Relaxed structures: P63/mmc V2AlC(0001) on P-62m Pd2Si(0001)

16 cells of V2AlC(0001) on 3 of Pd2Si(0001), with [1-210] along [1-100]; the film is strained by −2.8% and −2.8% in the plane and +1.5% along its normal. The learned potential PET-MAD placed the film on the substrate, for up to three pairs of terminations. DFT then relaxed up to 6 Å on each side of the interface, with the rest of the substrate held and the rest of the film rigid, and the same atoms of each slab alone.

The interface (32 Al, 32 C, 72 Pd, 36 Si and 64 V atoms), relaxed in r2SCAN+rVV10:
236
Lattice="0 11.1988 0 -9.6984 -5.5994 0 0 0 40.32" pbc="T T F"
Si -6.466 0.002 7.399
Si 0 0.002 7.399
Si -3.233 5.601 7.399
Pd -7.697 -2.128 7.527
Pd -4.004 0 7.525
Pd -7.698 2.133 7.526
Pd -1.232 2.133 7.526
Pd -4.464 3.471 7.527
Pd -7.237 5.6 7.525
Pd -0.771 5.6 7.525
Pd -4.465 7.732 7.526
Pd -1.231 9.07 7.527
Si -6.466 -3.731 8.983
Si -3.232 -1.864 8.987
Si -3.234 1.868 8.983
Si -6.465 3.735 8.987
Si 0 3.735 8.987
Si -0.001 7.467 8.983
Pd -8.834 -4.1 9.175
Pd -5.6 -1.497 9.175
Pd -8.194 0.002 9.177
Pd -1.729 0.002 9.177
Pd -5.601 1.499 9.175
Pd -8.833 4.103 9.175
Pd -2.368 4.103 9.175
Pd -4.961 5.601 9.177
Pd -2.368 7.099 9.175
Pd -7.744 -2.21 10.905
Si -6.465 0 10.891
Pd -3.911 0 10.905
Si 0 0 10.891
Pd -7.745 2.211 10.906
Pd -1.28 2.211 10.906
Pd -4.511 3.389 10.905
Pd -7.144 5.6 10.905
Si -3.232 5.599 10.891
Pd -0.679 5.6 10.905
Pd -4.512 7.81 10.906
Pd -1.278 8.988 10.905
Pd -8.842 -4.116 12.614
Si -6.466 -3.733 12.614
Si -3.233 -1.866 12.614
Pd -5.609 -1.483 12.614
Pd -8.178 0 12.614
Pd -1.712 0 12.614
Pd -5.609 1.483 12.614
Si -3.233 1.867 12.614
Si -6.466 3.733 12.614
Si 0 3.733 12.614
Pd -8.842 4.116 12.614
Pd -2.377 4.116 12.614
Pd -4.945 5.599 12.614
Pd -2.377 7.082 12.614
Si 0 7.466 12.614
Pd -7.737 -2.203 14.36
Si -6.466 0 14.36
Pd -3.922 0 14.36
Si 0 0 14.36
Pd -7.737 2.203 14.36
Pd -1.272 2.203 14.36
Pd -4.505 3.396 14.36
Pd -7.155 5.599 14.36
Si -3.233 5.599 14.36
Pd -0.689 5.599 14.36
Pd -4.505 7.802 14.36
Pd -1.272 8.996 14.36
Si -3.24 1.849 16.03
Si 0 3.734 16.016
Si -6.448 7.464 16.027
Si -0.009 7.481 16.028
Pd -8.844 -4.123 16.058
Si -3.235 -1.867 16.062
Pd -5.585 -1.489 16.098
Pd -8.171 0.001 16.06
Pd -1.73 -0.022 16.098
Pd -5.615 1.458 16.13
Si -6.469 3.734 16.12
Pd -8.863 4.136 16.131
Pd -2.382 4.12 16.06
Pd -4.92 5.604 16.129
Pd -2.387 7.109 16.097
Pd -7.706 -2.201 17.733
Pd -1.281 2.175 17.729
Pd -0.709 5.626 17.73
Si -6.514 -0.029 17.847
Si -0.003 0.06 17.849
Pd -7.852 2.184 17.808
Pd -4.429 3.307 17.81
Si -3.183 5.574 17.849
Pd -7.118 5.717 17.81
Pd -3.937 -0.119 17.961
Pd -4.389 7.85 17.967
Pd -1.372 9.073 17.971
Si -9.696 -1.862 19.153
Pd -5.791 1.463 19.54
Si -6.468 3.734 19.498
Pd -8.771 4.285 19.541
Pd -4.838 5.452 19.541
Pd -8.764 -3.997 19.597
Pd -8.315 0.015 19.594
Si -3.415 1.796 19.553
Si -9.671 2.063 19.558
Pd -2.314 3.991 19.593
Si -6.309 7.345 19.559
Si -3.238 -1.867 19.742
Pd -5.812 -1.481 19.675
Pd -1.617 0.179 19.678
Pd -2.272 6.908 19.677
V -7.314 2.341 21.65
V -4.841 3.696 21.654
V -0.004 3.73 21.71
V -7.251 5.162 21.655
V -7.234 -3.24 21.786
V -7.216 -0.435 21.81
V -4.81 0.891 21.801
V -0.006 0.86 21.811
V -2.425 2.282 21.788
V -2.484 5.169 21.808
V -4.836 6.587 21.801
V -0.048 6.556 21.786
V -0.056 9.318 21.805
V -4.77 -1.86 21.922
V -2.458 -0.543 21.927
V -2.478 7.998 21.923
C -5.67 2.324 22.832
C -8.084 3.747 22.831
C -5.646 5.126 22.832
C -8.084 -1.84 22.875
C -8.089 0.95 22.877
C -0.787 2.321 22.876
C -3.246 3.72 22.877
C -0.831 5.121 22.876
C -8.068 6.53 22.879
C -5.659 -3.256 22.977
C -5.641 -0.458 22.982
C -3.227 0.927 22.977
C -3.25 6.543 22.983
C -0.819 7.928 22.977
C -0.812 10.712 22.986
C -3.235 -1.867 23.138
V -8.878 -3.259 24.035
V -8.902 -0.457 24.036
V -6.468 3.734 24.013
V -1.619 3.722 24.035
V -6.486 -1.856 24.103
V -1.599 0.948 24.104
V -6.475 0.97 24.068
V -8.864 2.343 24.063
V -4.064 2.351 24.063
V -8.857 5.123 24.07
V -4.069 5.106 24.068
V -6.472 6.505 24.064
V -1.617 6.513 24.104
V -4.055 -0.435 24.172
V -4.063 7.905 24.171
V -1.585 9.329 24.172
Al -7.275 -3.266 26.266
Al -4.851 -1.867 26.266
Al -7.275 -0.467 26.266
Al -2.426 -0.467 26.266
Al -4.851 0.933 26.266
Al -0.001 0.933 26.266
Al -7.275 2.333 26.266
Al -2.426 2.333 26.266
Al -4.851 3.733 26.266
Al -0.001 3.733 26.266
Al -7.275 5.133 26.266
Al -2.426 5.133 26.266
Al -4.851 6.532 26.266
Al -0.001 6.532 26.266
Al -2.426 7.932 26.266
Al -0.001 9.332 26.266
V -8.893 -3.265 28.433
V -6.468 -1.865 28.433
V -8.893 -0.465 28.433
V -4.043 -0.465 28.433
V -6.468 0.935 28.433
V -1.619 0.935 28.433
V -8.893 2.335 28.433
V -4.043 2.335 28.433
V -6.468 3.735 28.433
V -1.619 3.735 28.433
V -8.893 5.134 28.433
V -4.043 5.134 28.433
V -6.468 6.534 28.433
V -1.619 6.534 28.433
V -4.043 7.934 28.433
V -1.619 9.334 28.433
C -8.084 -4.665 29.595
C -5.66 -3.265 29.595
C -8.084 -1.865 29.595
C -3.235 -1.865 29.595
C -5.66 -0.465 29.595
C -0.811 -0.465 29.595
C -8.084 0.935 29.595
C -3.235 0.935 29.595
C -5.66 2.334 29.595
C -0.811 2.334 29.595
C -8.084 3.734 29.595
C -3.235 3.734 29.595
C -5.66 5.134 29.595
C -0.811 5.134 29.595
C -3.235 6.534 29.595
C -0.811 7.934 29.595
V -7.275 -3.265 30.741
V -4.85 -1.865 30.741
V -7.275 -0.466 30.741
V -2.426 -0.466 30.741
V -4.85 0.934 30.741
V -0.001 0.934 30.741
V -7.275 2.334 30.741
V -2.426 2.334 30.741
V -4.85 3.734 30.741
V -0.001 3.734 30.741
V -7.275 5.134 30.741
V -2.426 5.134 30.741
V -4.85 6.534 30.741
V -0.001 6.534 30.741
V -2.426 7.934 30.741
V -0.001 9.333 30.741
Al -8.889 -3.262 32.952
Al -6.465 -1.862 32.952
Al -8.889 -0.462 32.952
Al -4.04 -0.462 32.952
Al -6.465 0.938 32.952
Al -1.616 0.938 32.952
Al -8.889 2.338 32.952
Al -4.04 2.338 32.952
Al -6.465 3.738 32.952
Al -1.616 3.738 32.952
Al -8.889 5.138 32.952
Al -4.04 5.137 32.952
Al -6.465 6.537 32.952
Al -1.616 6.537 32.952
Al -4.04 7.937 32.952
Al -1.616 9.337 32.952

The strained slab of P63/mmc V2AlC(0001) alone (32 Al, 32 C and 64 V atoms), relaxed in r2SCAN+rVV10:
128
Lattice="0 11.1988 0 -9.6984 -5.5994 0 0 0 25.6" pbc="T T F"
V -7.276 -3.261 7.235
V -4.851 -1.862 7.235
V -7.276 -0.462 7.235
V -2.427 -0.462 7.235
V -4.851 0.938 7.235
V -0.001 0.938 7.234
V -7.276 2.338 7.235
V -2.426 2.338 7.235
V -4.851 3.737 7.235
V -0.002 3.738 7.234
V -7.276 5.138 7.235
V -2.426 5.137 7.235
V -4.851 6.537 7.235
V -0.002 6.537 7.235
V -2.426 7.938 7.235
V -0.001 9.337 7.235
C -8.085 -4.663 8.325
C -5.66 -3.263 8.325
C -8.085 -1.863 8.324
C -3.236 -1.863 8.325
C -5.66 -0.463 8.324
C -0.811 -0.464 8.324
C -8.085 0.936 8.325
C -3.236 0.936 8.325
C -5.66 2.336 8.325
C -0.811 2.336 8.324
C -8.085 3.736 8.324
C -3.235 3.736 8.325
C -5.66 5.136 8.324
C -0.811 5.136 8.324
C -3.236 6.536 8.324
C -0.811 7.936 8.325
V -8.893 -3.263 9.497
V -6.468 -1.863 9.497
V -8.893 -0.464 9.497
V -4.044 -0.464 9.497
V -6.468 0.936 9.497
V -1.619 0.936 9.497
V -8.893 2.336 9.497
V -4.044 2.336 9.497
V -6.468 3.736 9.497
V -1.619 3.736 9.497
V -8.893 5.136 9.497
V -4.044 5.136 9.497
V -6.468 6.536 9.497
V -1.619 6.535 9.497
V -4.044 7.935 9.497
V -1.619 9.335 9.497
Al -7.276 -3.263 11.681
Al -4.851 -1.863 11.681
Al -7.276 -0.463 11.681
Al -2.427 -0.463 11.681
Al -4.851 0.936 11.681
Al -0.002 0.936 11.681
Al -7.276 2.336 11.681
Al -2.427 2.336 11.681
Al -4.851 3.736 11.681
Al -0.002 3.736 11.681
Al -7.276 5.136 11.681
Al -2.427 5.136 11.681
Al -4.851 6.536 11.681
Al -0.002 6.536 11.681
Al -2.427 7.936 11.681
Al -0.002 9.335 11.681
V -8.893 -3.261 13.847
V -6.469 -1.861 13.847
V -8.893 -0.462 13.847
V -4.044 -0.462 13.847
V -6.469 0.938 13.847
V -1.619 0.938 13.847
V -8.893 2.338 13.847
V -4.044 2.338 13.847
V -6.469 3.738 13.847
V -1.619 3.738 13.847
V -8.893 5.138 13.847
V -4.044 5.138 13.847
V -6.469 6.538 13.847
V -1.619 6.538 13.847
V -4.044 7.937 13.847
V -1.619 9.337 13.847
C -8.085 -4.661 15.01
C -5.66 -3.262 15.01
C -8.085 -1.862 15.01
C -3.236 -1.862 15.01
C -5.66 -0.462 15.01
C -0.811 -0.462 15.01
C -8.085 0.938 15.01
C -3.236 0.938 15.01
C -5.66 2.338 15.01
C -0.811 2.338 15.01
C -8.085 3.738 15.01
C -3.236 3.738 15.01
C -5.66 5.137 15.01
C -0.811 5.137 15.01
C -3.236 6.537 15.01
C -0.811 7.937 15.01
V -7.276 -3.262 16.155
V -4.851 -1.862 16.155
V -7.276 -0.462 16.155
V -2.426 -0.462 16.155
V -4.851 0.937 16.155
V -0.002 0.938 16.155
V -7.276 2.337 16.155
V -2.426 2.337 16.155
V -4.851 3.737 16.155
V -0.002 3.737 16.155
V -7.276 5.137 16.155
V -2.426 5.137 16.155
V -4.851 6.537 16.155
V -0.002 6.537 16.155
V -2.426 7.937 16.155
V -0.002 9.337 16.155
Al -8.89 -3.258 18.367
Al -6.465 -1.858 18.367
Al -8.89 -0.459 18.367
Al -4.041 -0.459 18.367
Al -6.465 0.941 18.367
Al -1.616 0.941 18.367
Al -8.89 2.341 18.367
Al -4.041 2.341 18.367
Al -6.465 3.741 18.367
Al -1.616 3.741 18.367
Al -8.89 5.141 18.367
Al -4.041 5.141 18.367
Al -6.465 6.541 18.367
Al -1.616 6.541 18.367
Al -4.041 7.941 18.367
Al -1.616 9.34 18.367

The interface (32 Al, 32 C, 72 Pd, 36 Si and 64 V atoms), relaxed in r2SCAN+rVV10:
236
Lattice="0 11.1988 0 -9.6984 -5.5994 0 0 0 40.32" pbc="T T F"
Pd -8.812 -4.056 7.446
Pd -5.575 -1.54 7.445
Pd -8.248 -0.004 7.447
Pd -1.782 -0.004 7.447
Pd -5.579 1.543 7.446
Pd -8.808 4.059 7.445
Pd -2.342 4.059 7.445
Pd -5.015 5.595 7.447
Pd -2.346 7.143 7.446
Si -6.467 -3.732 7.716
Si -3.235 -1.866 7.742
Si -3.234 1.868 7.716
Si -6.468 3.733 7.742
Si -0.002 3.733 7.742
Si -0.002 7.467 7.716
Si -6.466 0 9.069
Si 0 0 9.069
Si -3.233 5.599 9.069
Pd -7.717 -2.179 9.178
Pd -3.952 0.008 9.176
Pd -7.731 2.173 9.176
Pd -1.265 2.173 9.176
Pd -4.484 3.42 9.178
Pd -7.185 5.607 9.176
Pd -0.719 5.607 9.176
Pd -4.498 7.773 9.176
Pd -1.252 9.019 9.178
Pd -8.848 -4.12 10.893
Pd -5.611 -1.476 10.893
Pd -8.171 0 10.894
Pd -1.705 0 10.894
Pd -5.615 1.479 10.893
Pd -8.844 4.123 10.893
Pd -2.378 4.123 10.893
Pd -4.938 5.599 10.894
Pd -2.382 7.078 10.893
Si -6.467 -3.731 10.966
Si -9.697 -1.865 10.961
Si -3.232 -1.864 10.961
Si -3.234 1.868 10.966
Si -6.464 3.735 10.961
Si -0.001 7.467 10.966
Pd -7.737 -2.203 12.633
Si -6.466 0 12.633
Pd -3.922 0 12.633
Si 0 0 12.633
Pd -7.737 2.203 12.633
Pd -1.272 2.203 12.633
Pd -4.505 3.396 12.633
Pd -7.155 5.599 12.633
Si -3.233 5.599 12.633
Pd -0.689 5.599 12.633
Pd -4.505 7.802 12.633
Pd -1.272 8.996 12.633
Pd -8.842 -4.116 14.379
Si -6.466 -3.733 14.379
Si -3.233 -1.866 14.379
Pd -5.609 -1.483 14.379
Pd -8.178 0 14.379
Pd -1.712 0 14.379
Pd -5.609 1.483 14.379
Si -3.233 1.867 14.379
Si -6.466 3.733 14.379
Si 0 3.733 14.379
Pd -8.842 4.116 14.379
Pd -2.377 4.116 14.379
Pd -4.945 5.599 14.379
Pd -2.377 7.082 14.379
Si 0 7.466 14.379
Pd -7.741 2.203 16.022
Pd -7.699 -2.259 16.131
Si -6.413 -0.067 16.08
Pd -3.874 0.016 16.118
Si -0.093 0.115 16.127
Pd -4.449 3.379 16.104
Si -3.22 5.606 16.128
Pd -0.706 5.577 16.117
Pd -7.114 5.777 16.141
Pd -4.522 7.766 16.103
Pd -1.298 2.216 16.181
Pd -1.476 9.05 16.174
Si -6.474 3.754 17.643
Pd -8.871 4.184 17.579
Si -0.023 7.492 17.624
Pd -8.136 0.032 17.73
Pd -5.673 1.484 17.736
Pd -5.539 -1.517 17.802
Si -3.27 1.853 17.896
Pd -2.356 4.115 17.908
Pd -4.878 5.535 17.873
Pd -2.396 7.031 17.929
Pd -8.822 -4.083 17.958
Si -9.653 -1.833 17.956
Pd -1.752 -0.018 18.001
Si -6.432 7.432 17.959
Si -3.213 9.288 18.314
Pd -7.873 2.474 19.423
Pd -7.561 -2.045 19.544
Pd -1.255 2.19 19.529
Pd -4.586 3.249 19.54
Pd -7.126 5.395 19.47
Pd -0.5 5.672 19.526
Pd -1.012 8.862 19.492
Pd -4.148 0.057 19.554
Si -6.71 0.4 19.631
Pd -4.577 7.663 19.617
Si -9.543 5.407 19.653
Si -3.179 5.438 19.74
V -8.602 3.789 21.622
V -8.607 -4.56 21.657
V -6.212 -3.257 21.7
V -8.665 -1.828 21.739
V -3.701 -1.814 21.67
V -6.138 -0.484 21.738
V -1.372 -0.384 21.651
V -8.595 0.971 21.662
V -3.699 1.034 21.748
V -6.166 2.371 21.654
V -6.117 5.158 21.693
V -1.322 7.922 21.724
V -3.706 3.845 21.814
V -1.409 5.183 21.802
V -1.34 2.402 21.864
V -3.729 6.543 21.855
C -5.338 -1.871 22.824
C -7.788 -0.425 22.815
C -2.945 -0.414 22.849
C -5.362 0.974 22.811
C -7.789 2.379 22.789
C -7.787 5.187 22.768
C -0.519 9.382 22.779
C -7.803 -3.209 22.861
C -0.51 0.969 22.855
C -2.944 2.399 22.944
C -5.363 3.764 22.856
C -0.532 3.795 22.933
C -5.381 6.572 22.871
C -0.502 6.568 22.867
C -2.928 7.99 22.865
C -2.946 5.19 23.034
V -9.397 -3.232 24.046
V -6.977 -1.82 23.997
V -9.389 -0.408 24.029
V -4.561 -0.429 23.988
V -6.983 0.982 23.983
V -2.126 0.959 24.044
V -9.39 2.395 23.985
V -4.58 2.368 24.029
V -7 3.779 23.977
V -9.396 5.165 23.983
V -7.004 6.562 23.998
V -4.556 7.98 24.016
V -2.114 9.39 23.993
V -2.128 3.774 24.109
V -4.598 5.17 24.075
V -2.107 6.608 24.076
Al -8.598 -4.621 26.2
Al -6.173 -3.221 26.2
Al -8.598 -1.821 26.2
Al -3.749 -1.821 26.2
Al -6.173 -0.421 26.2
Al -1.324 -0.421 26.2
Al -8.598 0.978 26.2
Al -3.749 0.978 26.2
Al -6.173 2.378 26.2
Al -1.324 2.378 26.2
Al -8.598 3.778 26.2
Al -3.749 3.778 26.2
Al -6.173 5.178 26.2
Al -1.324 5.178 26.2
Al -3.749 6.578 26.2
Al -1.324 7.978 26.2
V -9.405 -3.22 28.367
V -6.981 -1.82 28.367
V -9.405 -0.42 28.367
V -4.556 -0.42 28.367
V -6.981 0.98 28.367
V -2.131 0.98 28.367
V -9.405 2.38 28.367
V -4.556 2.38 28.367
V -6.981 3.78 28.367
V -2.131 3.78 28.367
V -9.405 5.18 28.367
V -4.556 5.18 28.367
V -6.981 6.579 28.367
V -2.131 6.579 28.367
V -4.556 7.979 28.367
V -2.131 9.379 28.367
C -7.789 -3.22 29.529
C -5.364 -1.82 29.529
C -7.789 -0.42 29.529
C -2.94 -0.42 29.529
C -5.364 0.98 29.529
C -0.515 0.98 29.529
C -7.789 2.38 29.529
C -2.94 2.38 29.529
C -5.364 3.78 29.529
C -0.515 3.78 29.529
C -7.789 5.179 29.529
C -2.94 5.179 29.529
C -5.364 6.579 29.529
C -0.515 6.579 29.529
C -2.94 7.979 29.529
C -0.515 9.379 29.529
V -8.597 -4.621 30.675
V -6.172 -3.221 30.675
V -8.597 -1.821 30.675
V -3.748 -1.821 30.675
V -6.172 -0.421 30.675
V -1.323 -0.421 30.675
V -8.597 0.979 30.675
V -3.748 0.979 30.675
V -6.172 2.379 30.675
V -1.323 2.379 30.675
V -8.597 3.778 30.675
V -3.748 3.778 30.675
V -6.172 5.178 30.675
V -1.323 5.178 30.675
V -3.748 6.578 30.675
V -1.323 7.978 30.675
Al -9.401 -3.221 32.886
Al -6.976 -1.821 32.886
Al -9.401 -0.421 32.886
Al -4.552 -0.421 32.886
Al -6.976 0.979 32.886
Al -2.127 0.979 32.886
Al -9.401 2.379 32.886
Al -4.552 2.379 32.886
Al -6.976 3.778 32.886
Al -2.127 3.778 32.886
Al -9.401 5.178 32.886
Al -4.552 5.178 32.886
Al -6.976 6.578 32.886
Al -2.127 6.578 32.886
Al -4.552 7.978 32.886
Al -2.127 9.378 32.886

The interface (32 Al, 32 C, 72 Pd, 36 Si and 64 V atoms), relaxed in r2SCAN+rVV10:
236
Lattice="0 11.1988 0 -9.6984 -5.5994 0 0 0 38.4" pbc="T T F"
Pd -8.812 -4.056 6.525
Pd -5.575 -1.54 6.524
Pd -8.248 -0.004 6.525
Pd -1.782 -0.004 6.525
Pd -5.579 1.543 6.525
Pd -8.808 4.059 6.524
Pd -2.342 4.059 6.524
Pd -5.015 5.595 6.525
Pd -2.346 7.143 6.525
Si -6.467 -3.732 6.795
Si -3.235 -1.866 6.82
Si -3.234 1.868 6.795
Si -6.468 3.733 6.82
Si -0.002 3.733 6.82
Si -0.002 7.467 6.795
Si -6.466 0 8.148
Si 0 0 8.148
Si -3.233 5.599 8.148
Pd -7.717 -2.179 8.256
Pd -3.952 0.008 8.255
Pd -7.731 2.173 8.254
Pd -1.265 2.173 8.254
Pd -4.484 3.42 8.256
Pd -7.185 5.607 8.255
Pd -0.719 5.607 8.255
Pd -4.498 7.773 8.254
Pd -1.252 9.019 8.256
Pd -8.848 -4.12 9.972
Si -6.467 -3.731 10.044
Si -9.697 -1.865 10.039
Si -3.232 -1.864 10.039
Pd -5.611 -1.476 9.971
Pd -8.171 0 9.973
Pd -1.705 0 9.973
Pd -5.615 1.479 9.972
Si -3.234 1.868 10.044
Si -6.464 3.735 10.039
Pd -8.844 4.123 9.971
Pd -2.378 4.123 9.971
Pd -4.938 5.599 9.973
Pd -2.382 7.078 9.972
Si -0.001 7.467 10.044
Pd -7.737 -2.203 11.711
Si -6.466 0 11.711
Pd -3.922 0 11.711
Si 0 0 11.711
Pd -7.737 2.203 11.711
Pd -1.272 2.203 11.711
Pd -4.505 3.396 11.711
Pd -7.155 5.599 11.711
Si -3.233 5.599 11.711
Pd -0.689 5.599 11.711
Pd -4.505 7.802 11.711
Pd -1.272 8.996 11.711
Pd -8.842 -4.116 13.457
Si -6.466 -3.733 13.457
Si -3.233 -1.866 13.457
Pd -5.609 -1.483 13.457
Pd -8.178 0 13.457
Pd -1.712 0 13.457
Pd -5.609 1.483 13.457
Si -3.233 1.867 13.457
Si -6.466 3.733 13.457
Si 0 3.733 13.457
Pd -8.842 4.116 13.457
Pd -2.377 4.116 13.457
Pd -4.945 5.599 13.457
Pd -2.377 7.082 13.457
Si 0 7.466 13.457
Pd -3.894 0.039 15.119
Pd -4.549 7.811 15.121
Pd -1.26 8.954 15.12
Pd -7.707 -2.156 15.219
Si -6.422 -0.018 15.22
Pd -7.696 2.204 15.176
Pd -1.246 2.152 15.218
Pd -4.522 3.427 15.178
Pd -7.172 5.57 15.173
Si -3.24 5.645 15.22
Pd -0.746 5.609 15.219
Si -0.035 11.173 15.219
Si -6.44 -3.66 16.695
Si -3.183 1.812 16.695
Si -0.076 7.453 16.695
Si -6.463 3.733 16.834
Pd -8.755 -4.129 16.934
Si -9.697 -1.867 16.865
Pd -8.21 0.082 16.933
Pd -5.556 1.476 16.895
Pd -2.429 4.05 16.934
Pd -8.87 4.072 16.89
Pd -4.968 5.648 16.897
Pd -5.401 -1.452 16.996
Pd -1.789 -0.193 16.991
Pd -2.508 7.247 16.994
Si -3.238 -1.864 18.512
Si -6.393 -0.014 18.63
Si -3.256 5.671 18.631
Si -0.05 11.135 18.628
Pd -7.468 2.27 18.746
Pd -4.692 3.593 18.742
Pd -7.232 5.337 18.746
Pd -7.927 -1.972 18.78
Pd -3.646 0.694 18.832
Pd -0.974 2.25 18.784
Pd -0.793 5.321 18.783
Pd -5.241 7.699 18.831
Pd -0.815 8.425 18.825
Al -6.461 3.737 20.731
Al -8.901 -3.281 20.77
Al -6.44 -1.902 20.79
Al -8.864 -0.47 20.769
Al -1.657 0.935 20.791
Al -4.045 2.321 20.833
Al -8.901 2.354 20.831
Al -1.618 3.76 20.771
Al -6.44 6.536 20.834
Al -1.592 6.576 20.79
Al -4.055 -0.505 20.903
Al -6.495 1.012 20.9
Al -8.805 5.126 20.901
Al -4.084 5.07 20.901
Al -3.995 7.936 20.903
Al -1.636 9.369 20.904
V -8.079 -4.642 22.98
V -5.66 -3.264 23.012
V -8.08 -1.863 22.983
V -5.664 -0.474 22.983
V -0.808 -0.45 22.983
V -8.096 0.922 22.981
V -3.226 0.94 23.013
V -5.652 2.339 22.985
V -0.803 2.338 22.984
V -8.075 3.731 22.986
V -3.21 3.727 22.98
V -5.657 5.136 22.985
V -0.804 5.134 22.986
V -3.212 6.531 22.98
V -0.801 7.929 23.014
V -3.229 9.333 23.014
C -9.693 -4.658 24.139
C -7.272 -3.261 24.149
C -9.694 -1.864 24.135
C -7.274 -0.466 24.141
C -9.695 0.933 24.149
C -4.851 0.934 24.139
C -7.272 2.331 24.135
C -2.416 2.337 24.148
C -9.692 3.742 24.14
C -4.839 3.737 24.134
C -7.272 5.141 24.135
C -2.418 5.133 24.142
C -4.84 6.532 24.138
C -4.848 -1.862 24.153
C -2.417 -0.463 24.152
C -2.421 7.932 24.153
V -8.888 -3.261 25.299
V -6.463 -1.861 25.304
V -8.886 -0.467 25.297
V -4.04 -0.462 25.306
V -6.463 0.936 25.294
V -1.608 0.938 25.305
V -8.885 2.338 25.3
V -4.038 2.336 25.301
V -6.46 3.737 25.296
V -1.61 3.736 25.299
V -8.885 5.14 25.295
V -4.035 5.133 25.296
V -6.46 6.535 25.302
V -1.613 6.533 25.305
V -4.035 7.931 25.305
V -1.608 9.34 25.306
Al -8.077 -4.662 27.476
Al -5.652 -3.262 27.476
Al -8.077 -1.862 27.476
Al -3.228 -1.862 27.476
Al -5.652 -0.462 27.476
Al -0.803 -0.462 27.476
Al -8.077 0.937 27.476
Al -3.228 0.937 27.476
Al -5.652 2.337 27.476
Al -0.803 2.337 27.476
Al -8.077 3.737 27.476
Al -3.228 3.737 27.476
Al -5.652 5.137 27.476
Al -0.803 5.137 27.476
Al -3.228 6.537 27.476
Al -0.803 7.937 27.476
V -8.885 -3.262 29.642
V -6.46 -1.863 29.642
V -8.885 -0.463 29.642
V -4.036 -0.463 29.642
V -6.46 0.937 29.642
V -1.611 0.937 29.642
V -8.885 2.337 29.642
V -4.036 2.337 29.642
V -6.46 3.737 29.642
V -1.611 3.737 29.642
V -8.885 5.136 29.642
V -4.036 5.137 29.642
V -6.46 6.536 29.642
V -1.611 6.536 29.642
V -4.036 7.936 29.642
V -1.611 9.336 29.642
C -9.694 -4.663 30.815
C -7.269 -3.263 30.815
C -9.694 -1.863 30.815
C -4.845 -1.863 30.815
C -7.269 -0.464 30.815
C -2.42 -0.464 30.815
C -9.694 0.936 30.815
C -4.845 0.936 30.815
C -7.269 2.336 30.815
C -2.42 2.336 30.815
C -9.694 3.736 30.815
C -4.845 3.736 30.815
C -7.269 5.136 30.815
C -2.42 5.136 30.815
C -4.845 6.535 30.815
C -2.42 7.935 30.815
V -8.077 -1.865 31.922
V -5.652 -0.465 31.922
V -8.077 0.935 31.922
V -3.228 0.935 31.922
V -5.652 2.334 31.922
V -0.803 2.334 31.922
V -8.077 3.734 31.922
V -3.228 3.734 31.922
V -5.652 5.134 31.922
V -0.803 5.134 31.922
V -8.077 6.534 31.922
V -3.228 6.534 31.922
V -5.652 7.934 31.922
V -0.803 7.934 31.922
V -3.228 9.334 31.922
V -0.803 10.733 31.922
